Relaxed structures from a DFT study of the aqueous equilibrium [Co(H2O)6]³⁺ + NO3⁻ ⇌ [Co(NO3)(H2O)5]²⁺ + H2O; ligand, in any protonation state: nitrate

They can include metastable forms and fragments. Learned potentials proposed many of the starting structures.

A dissolved species (1 Co, 10 H, 1 N and 8 O atoms, charge +2, singlet), relaxed in B3LYP-D4 in a continuum of water:
20
pbc="F F F"
Co -0.065 -0.015 -0.252
O 0.808 0.877 1.181
N 0.939 0.437 2.409
O 0.692 -0.741 2.672
O 1.323 1.251 3.227
O -1.661 -0.192 0.791
O 1.576 0.114 -1.23
O -0.894 -0.722 -1.839
O 0.401 -1.789 0.268
O -0.654 1.733 -0.788
H -2.321 0.492 0.57
H -2.11 -1.05 0.671
H 1.447 0.334 -2.172
H 2.176 0.794 -0.869
H -0.956 -1.696 -1.824
H -1.805 -0.399 -1.974
H 0.553 -1.75 1.246
H 1.245 -2.067 -0.135
H -0.439 1.956 -1.713
H -0.255 2.434 -0.238

A dissolved species (1 Co, 10 H, 1 N and 8 O atoms, charge +2, singlet), relaxed in B3LYP-D4 in a continuum of water:
20
pbc="F F F"
Co 0.209 0.039 -0.165
O 0.017 0.209 1.719
N -1.061 -0.101 2.396
O -0.983 -0.003 3.605
O -2.074 -0.461 1.789
O 1.062 1.759 -0.097
O 1.878 -0.829 0.212
O -0.614 -1.683 -0.277
O 0.628 -0.116 -2.039
O -1.45 0.912 -0.538
H 0.449 2.481 -0.331
H -1.416 -1.741 0.283
H 0.559 0.719 -2.539
H 2.531 -0.728 -0.507
H -2.152 0.599 0.071
H 2.309 -0.506 1.026
H -1.777 0.752 -1.444
H 1.832 1.85 -0.691
H -0.012 -2.388 0.03
H 0.062 -0.762 -2.502

A dissolved species (1 Co, 10 H, 1 N and 8 O atoms, charge +2, singlet), relaxed in B3LYP-D4 in a continuum of water:
20
pbc="F F F"
Co 0.145 0.066 -0.183
O 0.012 0.2 1.708
N -1.057 -0.085 2.41
O -0.934 -0.034 3.618
O -2.105 -0.373 1.828
O 1.038 1.766 -0.114
O 1.797 -0.859 0.116
O -0.729 -1.632 -0.29
O 0.391 -0.022 -2.093
O -1.493 0.999 -0.501
H 0.5 2.481 -0.504
H -1.56 -1.65 0.226
H 0.411 -0.936 -2.434
H 2.487 -0.67 -0.549
H -2.197 0.704 0.114
H 2.191 -0.663 0.987
H -1.825 0.85 -1.406
H 1.899 1.789 -0.572
H -0.169 -2.348 0.067
H 1.197 0.414 -2.427

A dissolved species (1 Co, 10 H, 1 N and 8 O atoms, charge +2, singlet), relaxed in B3LYP-D4 in a continuum of water:
20
pbc="F F F"
Co 0.018 -0.091 0.266
O 1.294 0.771 -0.849
N 1.052 1.247 -2.046
O 1.977 1.808 -2.598
O -0.07 1.101 -2.538
O -0.601 -1.234 -1.138
O 0.642 0.98 1.733
O -1.199 -0.945 1.497
O -1.332 1.229 -0.053
O 1.429 -1.333 0.66
H -2.212 0.929 0.244
H -1.015 -0.694 2.422
H 1.616 1.014 1.797
H -0.713 -0.715 -1.963
H 1.269 -1.867 1.461
H -1.416 1.439 -1.005
H -1.466 -1.65 -0.959
H 1.568 -1.972 -0.065
H -1.185 -1.921 1.472
H 0.343 1.906 1.661

A dissolved species (1 Co, 10 H, 1 N and 8 O atoms, charge +2, singlet), relaxed in B3LYP-D4 in a continuum of water:
20
pbc="F F F"
Co 0.013 -0.226 0.075
O 0.834 0.409 -1.525
N 0.812 1.639 -1.966
O 1.117 1.796 -3.134
O 0.516 2.563 -1.205
O -0.424 -1.794 -0.949
O 1.717 -0.968 0.547
O -0.792 -1.087 1.597
O 0.439 1.316 1.104
O -1.652 0.538 -0.482
H -0.487 -2.6 -0.404
H 0.216 -1.988 -1.66
H 2.147 -0.471 1.268
H 1.673 -1.897 0.842
H -0.278 -0.995 2.422
H -1.695 -0.779 1.801
H -0.229 1.534 1.781
H 0.468 2.071 0.461
H -2.295 -0.138 -0.768
H -2.099 1.078 0.196

A dissolved species (1 Co, 10 H, 1 N and 8 O atoms, charge +2, singlet), relaxed in B3LYP-D4 in a continuum of water:
20
pbc="F F F"
Co -0.257 -0.041 -0.096
O 0.504 1.702 -0.225
N 1.594 2.107 0.374
O 2.095 3.13 -0.057
O 2.044 1.473 1.332
O -0.741 0.211 -1.94
O -1.908 0.812 0.389
O -1.116 -1.761 -0.171
O 1.432 -0.805 -0.579
O 0.106 -0.249 1.759
H -0.136 0.812 -2.416
H -0.773 -0.618 -2.454
H -2.641 0.617 -0.225
H -2.216 0.557 1.279
H -1.881 -1.845 0.429
H -0.522 -2.505 0.044
H 1.434 -1.233 -1.456
H 1.765 -1.472 0.051
H 0.928 0.278 1.936
H 0.287 -1.17 2.023

A dissolved species (1 Co, 10 H, 1 N and 8 O atoms, charge +2, singlet), relaxed in B3LYP-D4 in a continuum of water:
20
pbc="F F F"
Co 0.128 -0.22 0.108
O 0.004 1.319 1.223
N -0.732 2.374 0.985
O -0.472 3.367 1.639
O -1.641 2.316 0.154
O -0.234 -1.27 1.675
O 0.514 0.897 -1.397
O 1.986 -0.229 0.599
O -1.732 -0.279 -0.291
O 0.459 -1.815 -0.918
H 0.484 -1.893 1.899
H -1.047 -1.803 1.595
H 1.324 0.643 -1.878
H -0.198 0.943 -2.063
H 2.543 -0.727 -0.028
H 2.37 0.666 0.661
H -2.044 0.661 -0.292
H -1.932 -0.654 -1.169
H -0.071 -2.582 -0.629
H 0.29 -1.713 -1.874

A dissolved species (1 Co, 10 H, 1 N and 8 O atoms, charge +2, quintet), relaxed in B3LYP-D4 in a continuum of water:
20
pbc="F F F"
Co 0.045 -0.093 0.203
O -1.976 -0.859 -2.318
N -0.938 -1.484 -2.182
O -0.417 -1.554 -0.964
O -0.346 -2.081 -3.055
O -0.246 -1.275 1.807
O 0.409 1.122 -1.362
O 0.259 1.516 1.462
O -1.951 0.451 0.222
O 2.029 -0.518 0.286
H 1.256 1.067 -1.839
H -2.092 1.413 0.286
H 0.445 -1.904 2.08
H 0.476 1.301 2.386
H 2.385 -0.791 1.152
H -0.628 -0.892 2.616
H 0.162 2.061 -1.309
H -2.405 0.16 -0.594
H 2.63 0.169 -0.055
H 0.901 2.19 1.178

A dissolved species (1 Co, 10 H, 1 N and 8 O atoms, charge +2, quintet), relaxed in B3LYP-D4 in a continuum of water:
20
pbc="F F F"
Co -0.012 -0.069 -0.109
O 2.144 0.345 -0.247
N 2.109 0.574 -1.492
O 0.942 0.447 -1.983
O 3.07 0.877 -2.146
O 0.41 -2.011 -0.423
O -0.418 1.893 0.159
O 0.74 -0.178 1.824
O -1.494 -0.162 -1.567
O -1.75 -0.65 0.955
H -0.187 -2.682 -0.048
H 1.321 -2.316 -0.265
H 0.309 2.458 0.474
H -1.199 2.113 0.698
H 0.11 0.059 2.528
H 1.536 0.361 1.982
H -2.378 -0.171 -1.159
H -1.497 0.554 -2.227
H -2.106 0.02 1.566
H -1.648 -1.463 1.481

A dissolved species (1 Co, 10 H, 1 N and 8 O atoms, charge +2, quintet), relaxed in B3LYP-D4 in a continuum of water:
20
pbc="F F F"
Co 0.04 0.047 0.082
O 0.162 -2.068 0.677
N 0.703 -1.814 1.792
O 0.876 -0.568 1.984
O 1.023 -2.654 2.59
O -0.435 1.596 -1.286
O -1.77 0.209 0.954
O 0.625 1.791 1.059
O -0.779 -1.059 -1.477
O 1.871 -0.126 -0.746
H -1.471 -0.606 -1.991
H -1.386 1.753 -1.419
H 1.477 1.756 1.529
H -2.404 0.84 0.572
H 2.173 -1.021 -0.984
H -0.057 1.48 -2.176
H 0.687 2.523 0.42
H -2.261 -0.612 1.136
H 2.08 0.454 -1.499
H -1.154 -1.919 -1.216

A dissolved species (1 Co, 10 H, 1 N and 8 O atoms, charge +2, quintet), relaxed in B3LYP-D4 in a continuum of water:
20
pbc="F F F"
Co -0.107 -0.063 -0.009
O -0.795 -1.184 -1.729
N -0.633 -0.238 -2.564
O -0.182 0.817 -2.03
O -0.885 -0.342 -3.735
O 0.242 0.042 2.078
O 0.693 1.848 0.147
O 1.735 -0.825 -0.331
O -1.963 0.664 0.278
O -0.745 -1.913 0.707
H -0.18 0.799 2.52
H 1.18 0.068 2.338
H 1.358 1.969 0.848
H 1.096 2.195 -0.669
H 2.271 -0.425 -1.039
H 2.318 -0.92 0.443
H -2.257 0.828 1.191
H -2.245 1.426 -0.257
H -0.476 -2.696 0.195
H -0.426 -2.051 1.617

A dissolved species (1 Co, 8 H, 1 N and 7 O atoms, charge +2, quintet), relaxed in B3LYP-D4 in a continuum of water:
17
pbc="F F F"
Co 0.024 -0.053 0.06
O -0.585 1.172 -1.585
N -0.521 0.194 -2.39
O -0.153 -0.897 -1.811
O -0.769 0.256 -3.559
O 0.591 -1.734 0.911
O -0.092 1.49 1.316
O 1.929 0.429 -0.261
O -1.876 -0.463 0.492
H 0.727 1.846 1.708
H -0.038 -2.472 1.016
H -2.561 0.195 0.277
H 2.15 1.294 -0.649
H 1.467 -2.114 0.714
H -2.107 -0.862 1.35
H 2.602 0.223 0.413
H -0.788 1.496 1.998

A dissolved species (1 Co, 8 H, 1 N and 7 O atoms, charge +2, quintet), relaxed in B3LYP-D4 in a continuum of water:
17
pbc="F F F"
Co 0.034 -0.053 0.068
O -0.749 1.123 -1.535
N -0.76 0.127 -2.32
O -0.328 -0.948 -1.755
O -1.125 0.161 -3.459
O 0.68 -1.719 0.891
O 0.056 1.514 1.293
O 1.894 0.417 -0.467
O -1.815 -0.447 0.696
H 0.913 1.878 1.581
H 0.057 -2.448 1.072
H -2.531 0.177 0.477
H 2.047 1.235 -0.973
H 1.525 -2.112 0.604
H -1.963 -0.761 1.607
H 2.624 0.321 0.17
H -0.559 1.537 2.049

A dissolved species with 12 outer waters (1 Co, 34 H, 1 N and 20 O atoms, charge +2, singlet), relaxed in B3LYP-D4 in a continuum of water:
56
pbc="F F F"
Co 0.036 0.169 0.494
O 0.425 1.583 1.75
N 0.275 1.582 3.032
O -0.041 0.549 3.63
O 0.467 2.65 3.608
O -1.827 0.245 0.981
O 1.905 0.09 0.1
O -0.3 -1.082 -0.901
O 0.213 -1.294 1.724
O -0.266 1.561 -0.784
H -2.141 1.191 1.044
H -2.383 -0.182 0.27
H 2.097 -0.219 -0.828
H 2.364 0.985 0.202
H 0.238 -1.926 -0.875
H -1.272 -1.294 -0.994
H 0.153 -0.899 2.622
H 1.09 -1.784 1.664
H -0.004 1.282 -1.709
H 0.201 2.429 -0.602
O 1.389 -3.104 -1.015
H 1.821 -3.125 -0.125
H 1.119 -4.012 -1.219
O -0.661 4.636 1.749
H -1.418 4.036 1.566
H -0.187 4.189 2.474
O -2.438 0.379 -3.392
H -1.457 0.442 -3.414
H -2.681 -0.059 -4.222
O 2.395 -2.752 1.483
H 3.243 -2.285 1.523
H 2.456 -3.503 2.131
O 2.531 -4.793 3.255
H 2.644 -5.659 2.831
H 1.718 -4.884 3.779
O 3.094 2.404 0.389
H 3.82 2.534 -0.241
H 2.395 3.05 0.125
O 0.908 3.892 -0.304
H 0.354 4.27 0.434
H 0.894 4.541 -1.023
O 2.36 -0.913 -2.361
H 3.264 -0.931 -2.713
H 2.144 -1.835 -2.097
O -2.897 -1.005 -1.092
H -2.879 -0.527 -1.96
H -3.568 -1.729 -1.149
O 0.355 0.763 -3.244
H 1.084 0.12 -3.072
H 0.725 1.436 -3.835
O -4.761 -2.997 -1.256
H -5.393 -2.989 -0.52
H -4.37 -3.885 -1.229
O -2.703 2.776 1.176
H -3.095 3.04 0.327
H -3.432 2.841 1.815
